Relaxed structures from a DFT study of one Ca atom on free-standing monolayer GaSe with one Se vacancy in the upper face

They can include metastable forms and reference structures, such as a clean host or a free molecule. Learned potentials proposed many of the starting structures, and made any amorphous part.

A slab (CaGa32Se31), relaxed in r2SCAN+rVV10:
64
Lattice="15.0029 0 0 -7.5014 12.9929 0 0 0 19" pbc="T T F"
Se -7.429 12.947 6.571
Se 3.796 0.019 6.725
Se 1.867 3.336 6.684
Se 5.542 9.7 6.671
Se 9.387 9.69 6.716
Se 5.653 3.252 6.811
Se 11.268 6.444 6.849
Se -0.026 6.513 6.808
Se 3.733 6.503 6.794
Se 7.509 6.466 6.808
Se -1.885 9.751 6.783
Se 1.848 9.758 6.807
Se 7.552 0.013 6.854
Se -1.836 3.188 6.908
Se 9.422 3.221 6.859
Se 3.822 12.988 6.905
Ga 1.871 1.135 7.792
Ga 7.453 10.791 7.779
Ga 5.632 1.077 7.933
Ga 3.735 4.327 7.916
Ga 5.62 7.591 7.911
Ga 9.385 7.572 7.927
Ga -3.783 10.844 7.863
Ga 13.322 0.969 8.001
Ga 9.439 1.069 8.045
Ga 7.537 4.308 7.983
Ga 11.294 4.285 8.046
Ga 0.031 4.351 7.986
Ga -1.886 7.597 7.972
Ga 1.853 7.591 7.954
Ga -0.02 10.826 7.973
Ga 3.752 10.788 7.98
Ga 1.47 1.343 10.197
Ga 7.08 11.043 10.18
Ga 3.753 4.356 10.348
Ga 5.607 7.563 10.344
Ga -3.837 10.878 10.289
Ga 13.933 0.614 10.359
Ga 5.657 1.142 10.369
Ga 7.558 4.295 10.416
Ga -0.032 4.381 10.429
Ga 9.341 7.52 10.362
Ga -1.921 7.628 10.404
Ga 1.835 7.605 10.387
Ga -0.061 10.845 10.404
Ga 3.701 10.829 10.424
Ga 9.505 1.053 10.476
Ga 11.341 4.244 10.477
Se 3.528 0.103 11.367
Se 9.179 9.876 11.359
Se -1.769 3.11 11.52
Se 5.623 3.269 11.548
Se 3.734 6.507 11.51
Se 7.482 6.486 11.543
Se 5.562 9.672 11.548
Se -2.003 9.822 11.539
Se 3.942 12.972 11.515
Se 7.485 0.013 11.564
Se 9.415 3.227 11.623
Se 1.901 3.347 11.553
Se 11.23 6.512 11.564
Se -0.046 6.562 11.568
Se 1.804 9.758 11.567
Ca -6.508 12.401 12.429

A slab (CaGa32Se31), relaxed in r2SCAN+rVV10:
64
Lattice="15.0029 0 0 -7.5014 12.9929 0 0 0 19" pbc="T T F"
Se 5.515 9.634 6.536
Se -5.505 9.652 6.541
Se -7.397 12.94 6.467
Se 3.789 0.036 6.787
Se 5.643 3.238 6.825
Se 1.837 3.258 6.813
Se 3.704 6.441 6.773
Se 7.53 6.443 6.781
Se -0.018 6.507 6.823
Se -1.857 9.768 6.793
Se 1.862 9.76 6.793
Se 3.829 12.99 6.806
Se 7.57 0.035 6.895
Se -1.848 3.23 6.897
Se 9.439 3.228 6.889
Se -3.72 6.457 6.855
Ga 7.514 10.695 7.494
Ga 5.608 7.548 7.825
Ga 1.822 1.041 7.916
Ga 13.337 0.981 7.867
Ga 1.866 7.59 7.944
Ga 9.39 7.61 7.89
Ga -3.78 10.835 7.864
Ga 3.799 10.797 7.885
Ga 5.64 1.084 7.997
Ga 9.5 1.061 8.024
Ga 3.728 4.289 7.957
Ga 7.527 4.295 7.986
Ga 0.007 4.36 8.048
Ga -1.87 7.612 7.982
Ga 0.005 10.833 7.981
Ga 11.295 4.321 8.087
Ga 7.198 10.94 9.852
Ga 13.99 0.43 10.137
Ga 5.611 7.437 10.261
Ga 9.309 7.674 10.334
Ga -3.855 10.946 10.301
Ga 3.758 10.851 10.337
Ga 5.585 1.119 10.43
Ga 1.469 1.159 10.392
Ga 3.71 4.3 10.384
Ga 7.538 4.279 10.416
Ga 1.853 7.635 10.375
Ga -1.91 7.679 10.413
Ga -0.033 10.878 10.407
Ga 9.535 1.111 10.47
Ga -0.087 4.413 10.485
Ga 11.341 4.368 10.518
Se 9.097 10.011 11.333
Se 5.593 9.616 11.413
Se 3.548 0.087 11.46
Se 3.731 6.492 11.497
Se 7.496 6.495 11.497
Se -3.829 6.653 11.549
Se 1.88 9.817 11.533
Se -1.988 9.873 11.526
Se 4.195 12.989 11.46
Se 7.552 0.043 11.562
Se 1.831 3.294 11.562
Se 5.615 3.274 11.58
Se 9.423 3.253 11.63
Se -0.015 6.637 11.577
Se -1.853 3.337 11.655
Ca 6.914 11.859 12.533

A slab (CaGa32Se31), relaxed in r2SCAN+rVV10:
64
Lattice="15.0029 0 0 -7.5014 12.9929 0 0 0 19" pbc="T T F"
Ca 5.594 11.892 6.327
Se 1.904 3.384 7.612
Se -3.62 12.952 7.613
Se 0.131 0.077 7.681
Se 9.399 3.247 7.849
Se 5.658 3.268 7.8
Se -0.008 6.51 7.809
Se 7.511 6.519 7.848
Se 3.774 6.554 7.821
Se -1.87 9.733 7.809
Se 0.06 12.986 7.821
Se 13.139 3.225 7.86
Se 11.232 6.486 7.88
Se 1.899 9.76 7.868
Se 9.36 9.768 7.861
Se 11.283 0.015 8.05
Se 5.653 9.767 8.052
Ga 5.628 1.066 8.916
Ga 0.067 4.327 8.948
Ga 3.737 4.343 8.916
Ga -3.723 10.889 8.949
Ga 2.265 1.31 8.987
Ga 7.514 4.34 8.995
Ga 11.28 4.317 9.043
Ga -1.871 7.584 8.997
Ga 1.858 7.567 9
Ga 9.377 7.612 9.043
Ga -0.021 10.82 9
Ga 13.357 1.118 9.131
Ga 9.28 1.153 9.092
Ga 5.637 7.462 9.091
Ga 7.646 11.012 9.132
Ga 3.681 10.79 9.204
Ga 1.558 0.902 11.357
Ga 5.552 1.068 11.357
Ga 0.023 4.228 11.39
Ga 3.701 4.277 11.357
Ga 7.521 4.344 11.428
Ga 1.817 7.529 11.436
Ga -1.909 7.561 11.422
Ga -0.073 10.804 11.436
Ga -3.83 10.9 11.391
Ga 13.47 0.571 11.534
Ga 9.376 1.051 11.521
Ga 11.313 4.224 11.476
Ga 5.598 7.596 11.521
Ga 9.314 7.686 11.477
Ga 7.23 11.382 11.536
Ga 3.667 10.781 11.641
Se 3.687 0.048 12.515
Se 13.229 2.995 12.5
Se 1.884 3.171 12.515
Se 5.616 3.244 12.496
Se -0.056 6.415 12.548
Se -1.975 9.739 12.548
Se 9.208 9.96 12.502
Se 9.374 3.24 12.615
Se 3.703 6.442 12.554
Se 7.492 6.5 12.616
Se 11.222 6.48 12.562
Se 1.742 9.669 12.637
Se -0.072 12.981 12.554
Se 5.582 9.728 12.672
Se 3.712 12.965 12.673

A slab (CaGa32Se31), relaxed in r2SCAN+rVV10:
64
Lattice="15.0029 0 0 -7.5014 12.9929 0 0 0 19" pbc="T T F"
Ca 7.515 10.743 6.232
Se -1.896 3.359 7.719
Se 3.634 12.976 7.694
Se 7.37 12.964 7.808
Se 5.585 3.208 7.922
Se 9.341 3.259 7.857
Se 3.744 6.428 7.941
Se 0.017 6.492 7.887
Se 7.492 6.481 7.895
Se -3.768 6.556 7.877
Se 1.889 9.729 7.873
Se -1.866 9.762 7.906
Se -0.057 12.99 7.894
Se 3.693 0.005 8.049
Se 1.827 3.148 7.99
Se 5.621 9.693 7.969
Se -5.604 9.771 8.013
Ga 12.889 1.215 8.928
Ga 9.35 1.075 8.997
Ga 11.247 4.351 8.977
Ga 3.69 10.915 9.02
Ga 3.703 4.248 9.121
Ga -0.049 4.317 9.07
Ga 7.465 4.289 9.056
Ga 5.614 7.469 9.118
Ga 9.357 7.525 9.098
Ga -1.849 7.586 9.054
Ga 1.876 7.57 9.069
Ga 0.025 10.83 9.06
Ga 5.627 1.077 9.164
Ga -3.64 10.86 9.212
Ga 1.763 0.998 9.251
Ga 7.482 10.89 9.371
Ga 13.357 1.28 11.333
Ga 9.491 1.072 11.436
Ga 11.239 4.37 11.411
Ga 0.776 0.763 11.497
Ga -0.01 4.315 11.515
Ga 7.454 4.309 11.489
Ga -1.812 7.583 11.486
Ga 1.929 7.584 11.495
Ga 9.385 7.621 11.53
Ga 0.102 10.829 11.496
Ga 3.897 10.902 11.456
Ga 5.61 1.004 11.599
Ga 3.662 4.172 11.553
Ga 5.668 7.625 11.553
Ga -3.635 10.859 11.659
Ga 7.847 11.251 11.831
Se 11.479 0.09 12.519
Se 1.73 3.005 12.588
Se 9.384 3.254 12.563
Se 13.049 3.341 12.63
Se 3.767 6.447 12.63
Se -3.729 6.513 12.593
Se 0.056 6.499 12.639
Se 2.025 9.778 12.598
Se 5.782 9.869 12.592
Se 0.137 12.99 12.629
Se 5.617 3.219 12.687
Se 7.522 6.484 12.653
Se -1.725 9.706 12.677
Se -3.722 12.97 12.714
Se -5.492 9.701 12.768

A slab (CaGa32Se31), relaxed in r2SCAN+rVV10:
64
Lattice="15.0029 0 0 -7.5014 12.9929 0 0 0 19" pbc="T T F"
Ca 5.531 11.782 6.268
Se -1.889 3.352 7.744
Se 14.907 0.004 7.787
Se -5.584 9.765 7.847
Se 3.608 12.974 7.802
Se 7.441 0.004 7.912
Se 5.588 3.216 7.934
Se 9.344 3.263 7.873
Se 3.736 6.426 7.935
Se -3.76 6.543 7.88
Se 0.021 6.493 7.891
Se 7.497 6.486 7.895
Se 1.885 9.728 7.888
Se -1.86 9.767 7.902
Se 1.837 3.172 8.001
Se 5.615 9.66 7.979
Se 3.679 0.012 8.058
Ga 13.009 1.227 9.006
Ga 11.257 4.361 8.999
Ga -1.852 7.593 9.046
Ga 9.372 7.625 9.046
Ga 9.246 1.144 9.079
Ga -0.04 4.331 9.087
Ga 3.713 4.26 9.138
Ga 7.461 4.317 9.067
Ga 5.612 7.409 9.132
Ga 1.875 7.559 9.079
Ga -3.735 10.799 9.148
Ga 0.005 10.827 9.077
Ga 3.692 10.816 9.1
Ga 5.596 1.08 9.17
Ga 7.594 10.827 9.156
Ga 1.802 1.05 9.291
Ga 13.414 1.28 11.438
Ga 11.249 4.373 11.432
Ga 0.826 0.688 11.523
Ga 9.485 1.083 11.509
Ga -0.001 4.324 11.534
Ga 7.455 4.317 11.5
Ga -1.815 7.592 11.477
Ga 1.931 7.592 11.51
Ga 9.386 7.636 11.478
Ga 0.092 10.831 11.513
Ga 3.887 10.9 11.521
Ga 5.591 1.018 11.602
Ga 3.666 4.193 11.572
Ga 5.67 7.624 11.559
Ga -3.661 10.851 11.592
Ga 7.862 11.182 11.626
Se 11.478 0.097 12.556
Se 1.747 3.027 12.596
Se 9.385 3.271 12.595
Se -3.737 6.529 12.578
Se 0.052 6.515 12.645
Se 7.535 6.496 12.642
Se 2.008 9.779 12.636
Se 5.818 9.879 12.556
Se 7.614 -0.001 12.652
Se 5.617 3.227 12.701
Se -1.943 3.368 12.676
Se 3.77 6.465 12.65
Se -5.518 9.709 12.732
Se -1.753 9.72 12.664
Se -3.757 12.963 12.675

A slab (CaGa32Se31), relaxed in r2SCAN+rVV10:
64
Lattice="15.0029 0 0 -7.5014 12.9929 0 0 0 19" pbc="T T F"
Se -1.871 3.443 6.948
Se -5.456 9.653 6.946
Se 1.788 9.696 7.075
Se 7.389 12.93 7.145
Se 5.581 3.223 7.21
Se 9.354 3.244 7.153
Se 3.718 6.448 7.193
Se -3.747 6.5 7.162
Se 0.012 6.507 7.176
Se 7.485 6.48 7.153
Se -1.862 9.752 7.175
Se -0.059 12.991 7.193
Se 1.829 3.197 7.258
Se 5.585 9.73 7.266
Se -3.82 12.981 7.258
Se 3.717 12.966 7.267
Ga 13.087 1.447 8.244
Ga 7.796 10.611 8.243
Ga 9.316 1.09 8.334
Ga 7.472 4.315 8.33
Ga 11.252 4.329 8.278
Ga 5.6 7.525 8.334
Ga -1.867 7.586 8.323
Ga 1.87 7.57 8.342
Ga 9.374 7.582 8.277
Ga 3.531 10.702 8.319
Ga -0.012 10.83 8.342
Ga 1.733 1.002 8.409
Ga 5.569 1.067 8.398
Ga 3.708 4.291 8.398
Ga -0.026 4.356 8.356
Ga -3.744 10.794 8.356
Ca 5.763 11.989 9.535
Ga 9.397 1.099 10.749
Ga 11.255 4.32 10.72
Ga -1.858 7.591 10.749
Ga 5.649 7.591 10.748
Ga 9.368 7.59 10.719
Ga 1.181 0.686 10.764
Ga 5.522 1.051 10.83
Ga 13.68 1.499 10.784
Ga 3.67 4.26 10.831
Ga 7.463 4.31 10.765
Ga 0.021 4.377 10.818
Ga 1.898 7.591 10.784
Ga 3.602 10.743 10.848
Ga -3.701 10.825 10.817
Ga 0.021 10.843 10.784
Ga 8.138 11.102 10.783
Se 11.453 0.058 11.678
Se 5.775 9.891 11.678
Se 11.245 6.494 11.842
Se 7.516 0.005 11.928
Se 1.784 3.134 11.91
Se 9.38 3.258 11.9
Se 0.019 6.546 11.933
Se 3.761 6.509 11.928
Se 7.51 6.497 11.899
Se -1.825 9.739 11.933
Se -3.898 12.973 11.909
Se 5.6 3.235 11.957
Se 1.836 9.724 12.046
Se -1.908 3.436 12.054
Se -5.482 9.625 12.053

A slab (CaGa32Se31), relaxed in r2SCAN+rVV10:
64
Lattice="15.0029 0 0 -7.5014 12.9929 0 0 0 19" pbc="T T F"
Se 3.705 6.397 6.609
Se 7.5 6.44 6.572
Se 11.294 6.397 6.609
Se -1.836 9.673 6.631
Se 1.832 9.673 6.631
Se -3.727 12.937 6.576
Se 3.723 12.937 6.576
Se 1.865 3.183 6.652
Se 5.614 3.194 6.694
Se 9.385 3.194 6.694
Se 13.134 3.183 6.652
Se -0.002 6.381 6.714
Se -5.554 9.69 6.65
Se 5.551 9.691 6.651
Se -0.002 12.928 6.664
Ga 5.575 7.518 7.685
Ga 9.424 7.518 7.685
Ga 5.62 1.002 7.81
Ga 9.38 1.002 7.81
Ga 3.722 4.284 7.826
Ga 7.5 4.315 7.795
Ga 11.277 4.284 7.826
Ga -1.879 7.52 7.801
Ga 1.875 7.52 7.801
Ga -3.713 10.776 7.757
Ga -0.002 10.753 7.818
Ga 3.709 10.776 7.757
Ga -0.002 4.209 7.875
Se 7.5 12.948 7.871
Ga 2.211 1.18 7.999
Ga 12.788 1.18 7.999
Ca 7.5 10.213 8.643
Ga 5.63 7.493 10.137
Ga 9.369 7.493 10.137
Ga 7.5 4.32 10.224
Ga -1.884 7.533 10.231
Ga 1.881 7.533 10.231
Ga -3.637 10.864 10.202
Ga 3.633 10.864 10.202
Ga 5.653 1.032 10.252
Ga 9.346 1.032 10.252
Ga -0.002 4.223 10.32
Ga 3.743 4.319 10.269
Ga 11.257 4.319 10.269
Ga -0.002 10.771 10.253
Ga -0.002 0.22 10.431
Ga 2.227 1.112 10.431
Ga 12.772 1.112 10.431
Se 5.711 9.832 11.012
Se 9.288 9.832 11.012
Se 5.639 3.222 11.383
Se 9.36 3.222 11.383
Se -0.002 6.44 11.381
Se 3.785 6.509 11.404
Se 7.5 6.5 11.379
Se 11.214 6.509 11.404
Se -1.867 9.677 11.415
Se 1.863 9.677 11.415
Se -0.002 12.941 11.412
Se 1.924 3.288 11.557
Se 13.075 3.288 11.557
Se -3.56 12.899 11.597
Se 3.557 12.899 11.597
Ga 7.5 11.204 12.428

A slab (CaGa32Se31), relaxed in r2SCAN+rVV10:
64
Lattice="15.0029 0 0 -7.5014 12.9929 0 0 0 19" pbc="T T F"
Ca 7.58 10.755 6.317
Se -0.241 0.428 6.662
Se 5.284 9.479 7.042
Se 3.497 12.938 7.002
Se -1.973 3.463 7.21
Se 1.677 9.685 7.312
Se 9.322 3.243 7.37
Se 3.656 6.334 7.384
Se 7.532 6.448 7.411
Se -0.085 6.493 7.449
Se 11.162 6.588 7.43
Se 1.839 3.159 7.482
Se 5.545 3.168 7.498
Se -0.191 12.956 7.457
Se -2.087 9.744 7.578
Se -3.931 12.897 7.566
Ga 12.868 1.153 8.098
Ga 3.648 10.82 8.246
Ga 1.439 0.901 8.442
Ga 9.315 1.02 8.427
Ga 5.552 7.489 8.427
Ga -0.052 4.285 8.538
Ga 11.207 4.371 8.512
Ga 1.837 7.547 8.52
Se 9.053 9.804 8.473
Ga 7.458 4.266 8.575
Ga -0.095 10.779 8.589
Ga 5.474 1.028 8.69
Ga 3.666 4.248 8.658
Ga -1.946 7.552 8.663
Ga 9.335 7.377 8.809
Ga -3.752 10.911 8.955
Ga 0.374 0.103 10.505
Ga 13.187 1.066 10.52
Ga 7.97 10.727 10.673
Ga 3.873 10.829 10.669
Ga 9.489 1.014 10.853
Ga 11.312 4.295 10.948
Ga 5.699 7.529 10.855
Ga 1.935 7.558 10.943
Ga 0.051 4.248 10.982
Ga 7.543 4.286 11.007
Ga 0.086 10.77 11.011
Ga 5.665 1.036 11.136
Ga 3.817 4.327 11.079
Ga -1.843 7.517 11.096
Ga 9.474 7.409 11.226
Ga -3.594 10.83 11.383
Se 5.882 9.811 11.673
Ga 2.03 1.01 11.878
Se 3.942 12.946 11.868
Se 13.159 3.081 11.972
Se 2.078 9.756 12.016
Se 9.446 3.162 12.064
Se 0.085 6.439 12.132
Se 3.839 6.551 12.116
Se 0.149 12.963 12.108
Se 5.693 3.23 12.222
Se 7.465 6.43 12.205
Se -3.635 6.346 12.313
Se -5.53 9.632 12.304
Se -1.681 9.649 12.322
Se 1.947 3.389 12.372
Se -3.435 12.934 12.683

A slab (CaGa32Se31), relaxed in r2SCAN+rVV10:
64
Lattice="15.0029 0 0 -7.5014 12.9929 0 0 0 19" pbc="T T F"
Se -3.564 12.936 6.528
Se -7.308 12.972 6.458
Se 1.928 3.381 6.617
Se -1.836 3.206 6.773
Se 5.682 3.275 6.786
Se 0 6.479 6.814
Se 3.794 6.576 6.816
Se -1.851 9.701 6.786
Se 9.402 9.692 6.756
Se 5.581 9.806 6.84
Se 11.317 0.009 6.941
Se 9.408 3.214 6.908
Se 11.263 6.426 6.892
Se 7.505 6.519 6.863
Se 1.886 9.755 6.891
Se 0.09 12.989 6.878
Ga 2.092 1.133 7.637
Ga 13.4 0.995 7.84
Ga -3.731 10.858 7.848
Ga 7.557 10.922 7.823
Ga 5.628 1.073 7.886
Ga 0.039 4.28 7.922
Ga 3.778 4.371 7.888
Ga 11.333 4.243 8.019
Ga 7.523 4.344 8.003
Ga -1.859 7.561 7.986
Ga 1.867 7.557 7.979
Ga 9.399 7.582 7.996
Ga 5.646 7.663 7.993
Ga -0.023 10.808 7.999
Ga 9.434 1.066 8.097
Ga 3.736 10.853 8.092
Ga 14.423 0.767 10.011
Ga 1.817 1.264 10.048
Ga 5.465 1.086 10.314
Ga 3.796 4.399 10.321
Ga -3.86 10.886 10.285
Ga 7.275 11.182 10.255
Ga 0.014 4.218 10.374
Ga 7.51 4.351 10.432
Ga -1.923 7.545 10.411
Ga 1.791 7.496 10.403
Ga 5.619 7.628 10.435
Ga 9.335 7.626 10.425
Ga -0.13 10.794 10.426
Ga 9.251 1.06 10.528
Ga 11.314 4.146 10.459
Ga 3.553 10.822 10.537
Se 3.518 0.063 11.401
Se 13.277 2.773 11.435
Se 9.195 9.924 11.414
Se 1.972 3.277 11.462
Se 5.607 3.25 11.506
Se 11.233 6.416 11.55
Se -2.042 9.74 11.53
Se -0.226 12.989 11.538
Se 9.364 3.244 11.64
Se -0.077 6.383 11.557
Se 3.745 6.534 11.556
Se 7.477 6.534 11.602
Se 1.701 9.614 11.595
Se 5.582 9.881 11.614
Se 3.224 12.768 11.963
Ca 5.845 12.854 12.542

A slab (CaGa32Se31), relaxed in r2SCAN+rVV10:
64
Lattice="15.0029 0 0 -7.5014 12.9929 0 0 0 19" pbc="T T F"
Se -5.332 9.592 6.866
Se 5.326 9.591 6.863
Se -1.905 3.319 7.006
Se 1.902 3.319 7.006
Se -3.701 12.931 7.07
Se -0.002 12.944 7.127
Se 3.698 12.932 7.069
Se 5.622 3.208 7.16
Se 9.377 3.208 7.16
Se 3.739 6.441 7.164
Se 11.26 6.442 7.164
Se -0.002 6.453 7.152
Se 7.5 6.501 7.174
Se -1.84 9.726 7.216
Se 1.836 9.726 7.216
Se -0.001 0.26 7.964
Ga 5.57 7.607 8.242
Ga 9.43 7.608 8.244
Ca 7.497 10.541 8.177
Ga 5.64 1.018 8.292
Ga 9.36 1.018 8.292
Ga -0.002 4.256 8.265
Ga 3.732 4.3 8.297
Ga 7.5 4.303 8.292
Ga 11.268 4.3 8.297
Ga -1.863 7.537 8.31
Ga 1.859 7.537 8.31
Ga -3.774 10.788 8.29
Ga 3.77 10.788 8.288
Ga 2.255 1.331 8.376
Ga 12.745 1.331 8.376
Ga -0.002 10.816 8.356
Ga 7.5 12.952 10.472
Ga 5.648 1.017 10.736
Ga 9.352 1.017 10.735
Ga -0.002 4.209 10.727
Ga 3.724 4.258 10.729
Ga 7.5 4.277 10.711
Ga 11.276 4.259 10.729
Ga -1.863 7.516 10.729
Ga 1.86 7.516 10.729
Ga 5.616 7.558 10.708
Ga 9.384 7.558 10.709
Ga 2.111 1.078 10.793
Ga 12.889 1.078 10.792
Ga -3.777 10.798 10.77
Ga -0.002 10.813 10.77
Ga 3.775 10.798 10.768
Ga 7.501 10.628 11.221
Se 7.5 6.468 11.835
Se 5.626 3.202 11.87
Se 9.374 3.202 11.87
Se -0.001 6.404 11.871
Se 3.763 6.447 11.856
Se 11.237 6.447 11.856
Se -1.879 9.683 11.88
Se 1.876 9.683 11.879
Se -0.001 12.962 11.941
Se 1.884 3.224 11.972
Se 13.116 3.224 11.971
Se -3.639 12.919 12.005
Se 3.636 12.918 12.004
Se -5.525 9.63 12.137
Se 5.523 9.63 12.136

A slab (CaGa32Se31), relaxed in r2SCAN+rVV10:
64
Lattice="15.0029 0 0 -7.5014 12.9929 0 0 0 19" pbc="T T F"
Ca 7.5 10.892 6.339
Se -0.002 0.396 7.308
Se 5.605 3.244 7.843
Se 9.394 3.244 7.843
Se -3.719 6.479 7.837
Se 3.717 6.479 7.836
Se -0.002 6.554 7.832
Se -5.532 9.661 7.814
Se 5.529 9.662 7.816
Se -1.877 9.774 7.846
Se 1.874 9.774 7.846
Se -3.77 12.991 7.832
Se 3.767 12.991 7.831
Se 7.5 0.024 7.868
Se -1.894 3.313 7.854
Se 1.89 3.313 7.854
Se 7.5 6.439 7.872
Ga 1.757 1.063 8.891
Ga 13.242 1.063 8.891
Ga 5.597 1.09 9.011
Ga 9.402 1.09 9.011
Ga 3.741 4.336 9.032
Ga 7.5 4.252 9.019
Ga 11.259 4.336 9.032
Ga -0.002 4.39 9.002
Ga 5.597 7.46 9.047
Ga 9.403 7.461 9.046
Ga -1.872 7.606 9.017
Ga 1.869 7.607 9.016
Ga -0.002 10.846 9.011
Ga -3.722 10.866 9.035
Ga 3.718 10.866 9.035
Ga 7.5 9.61 9.561
Ga 1.345 1.022 11.345
Ga 13.653 1.023 11.345
Ga 5.516 1.088 11.444
Ga 9.483 1.089 11.444
Ga -0.001 4.417 11.433
Ga -0.001 10.859 11.437
Ga 3.724 4.327 11.455
Ga 7.499 4.283 11.453
Ga 11.276 4.327 11.455
Ga -1.887 7.626 11.455
Ga 1.885 7.627 11.454
Ga 5.623 7.619 11.49
Ga 9.377 7.619 11.49
Ga -3.824 10.844 11.469
Ga 3.821 10.845 11.469
Ga 7.502 11.119 11.492
Se 3.477 0.06 12.462
Se 11.523 0.06 12.462
Se -1.819 3.215 12.518
Se 1.816 3.214 12.518
Se 7.5 0.038 12.554
Se 5.599 3.24 12.615
Se 9.4 3.24 12.615
Se -3.726 6.503 12.621
Se 3.723 6.504 12.621
Se 7.5 6.476 12.568
Se -0.001 6.573 12.608
Se -1.895 9.809 12.589
Se 1.892 9.81 12.589
Se 5.638 9.766 12.659
Se 9.363 9.764 12.661

A slab (CaGa32Se31), relaxed in r2SCAN+rVV10:
64
Lattice="15.0029 0 0 -7.5014 12.9929 0 0 0 19" pbc="T T F"
Ca 5.66 11.807 6.335
Se 1.912 3.335 7.635
Se -3.64 12.953 7.645
Se 0.059 0.149 7.718
Se 5.655 3.269 7.791
Se 9.379 3.259 7.818
Se 13.087 3.263 7.777
Se -0.014 6.485 7.797
Se 3.77 6.527 7.824
Se -1.879 9.725 7.802
Se 1.894 9.715 7.844
Se 0.045 12.97 7.792
Se 7.493 6.537 7.853
Se 11.198 6.53 7.862
Se -5.671 9.823 7.905
Se 3.716 12.954 7.893
Se 5.68 9.769 8.163
Ga 5.646 1.073 8.907
Ga 2.161 1.234 8.896
Ga 0.02 4.295 8.91
Ga 3.741 4.327 8.93
Ga 9.29 1.143 9.025
Ga 7.508 4.355 8.986
Ga 11.257 4.352 9
Ga 1.854 7.535 9
Ga -1.881 7.57 8.984
Ga -0.015 10.797 8.977
Ga -3.716 10.874 8.99
Ga 13.151 1.159 9.098
Ga 9.348 7.643 9.057
Ga 5.618 7.425 9.15
Ga 3.642 10.795 9.191
Ga 7.633 11.053 9.23
Ga 1.942 0.796 11.305
Ga 5.673 1.07 11.342
Ga -0.007 4.162 11.345
Ga 3.691 4.231 11.37
Ga 11.284 4.266 11.434
Ga 7.516 4.375 11.419
Ga -1.897 7.522 11.41
Ga 1.823 7.481 11.436
Ga -3.766 10.839 11.44
Ga -0.031 10.764 11.412
Ga 13.269 0.623 11.547
Ga 9.413 1.049 11.454
Ga 9.292 7.742 11.491
Ga 7.733 12.013 11.475
Ga 5.565 7.609 11.58
Ga 3.709 10.716 11.628
Se 1.844 3.025 12.455
Se 13.164 3.026 12.481
Se 5.636 3.235 12.495
Se -0.05 6.339 12.52
Se 11.207 6.495 12.545
Se -5.767 9.998 12.517
Se 0.012 12.957 12.52
Se 3.889 0.01 12.568
Se 9.372 3.232 12.563
Se 3.673 6.368 12.58
Se 7.496 6.509 12.629
Se 1.757 9.629 12.62
Se -1.904 9.689 12.558
Se 5.599 9.732 12.633
Se 3.682 12.928 12.665

A slab (CaGa32Se31), relaxed in r2SCAN+rVV10:
64
Lattice="15.0029 0 0 -7.5014 12.9929 0 0 0 19" pbc="T T F"
Ca 5.548 11.986 6.336
Se 1.894 3.358 7.647
Se -3.66 12.975 7.634
Se -7.345 12.965 7.715
Se 5.657 3.258 7.79
Se -0.02 6.498 7.803
Se 3.751 6.541 7.788
Se 7.51 6.487 7.814
Se -1.894 9.733 7.799
Se 9.37 9.696 7.772
Se 1.858 9.77 7.84
Se 0.035 12.989 7.823
Se 9.407 3.215 7.854
Se 13.172 3.164 7.911
Se 11.252 6.427 7.86
Se 5.575 9.73 7.895
Se 11.298 0.029 8.164
Ga 5.616 1.07 8.929
Ga 2.149 1.25 8.901
Ga 3.753 4.349 8.906
Ga -3.775 10.858 8.909
Ga 0.057 4.334 8.992
Ga 7.524 4.32 8.983
Ga 5.632 7.469 9.019
Ga -1.889 7.573 8.984
Ga 1.841 7.578 8.975
Ga 9.394 7.568 8.997
Ga -0.049 10.826 8.999
Ga 11.291 4.27 9.059
Ga 7.584 10.807 9.095
Ga 9.235 1.148 9.151
Ga 13.39 1.074 9.235
Ga 3.665 10.744 9.191
Ga 1.653 1.274 11.311
Ga 3.761 4.373 11.341
Ga -3.903 10.9 11.344
Ga 5.508 1.076 11.369
Ga 0 4.307 11.441
Ga 7.544 4.318 11.416
Ga -1.937 7.584 11.41
Ga 1.804 7.579 11.411
Ga 5.611 7.619 11.449
Ga 9.334 7.635 11.432
Ga -0.109 10.826 11.435
Ga 14.263 0.676 11.484
Ga 11.349 4.175 11.492
Ga 7.176 11.169 11.547
Ga 9.374 1.009 11.581
Ga 3.634 10.841 11.628
Se 3.54 0.078 12.454
Se -1.73 3.001 12.52
Se 5.618 3.259 12.493
Se 3.724 6.519 12.519
Se 11.226 6.455 12.547
Se -2.037 9.775 12.517
Se 9.203 9.881 12.483
Se 9.382 3.233 12.627
Se 1.951 3.358 12.568
Se -0.064 6.496 12.557
Se 7.483 6.496 12.561
Se 1.716 9.695 12.62
Se -0.15 12.985 12.579
Se 3.732 12.972 12.629
Se 5.536 9.709 12.664
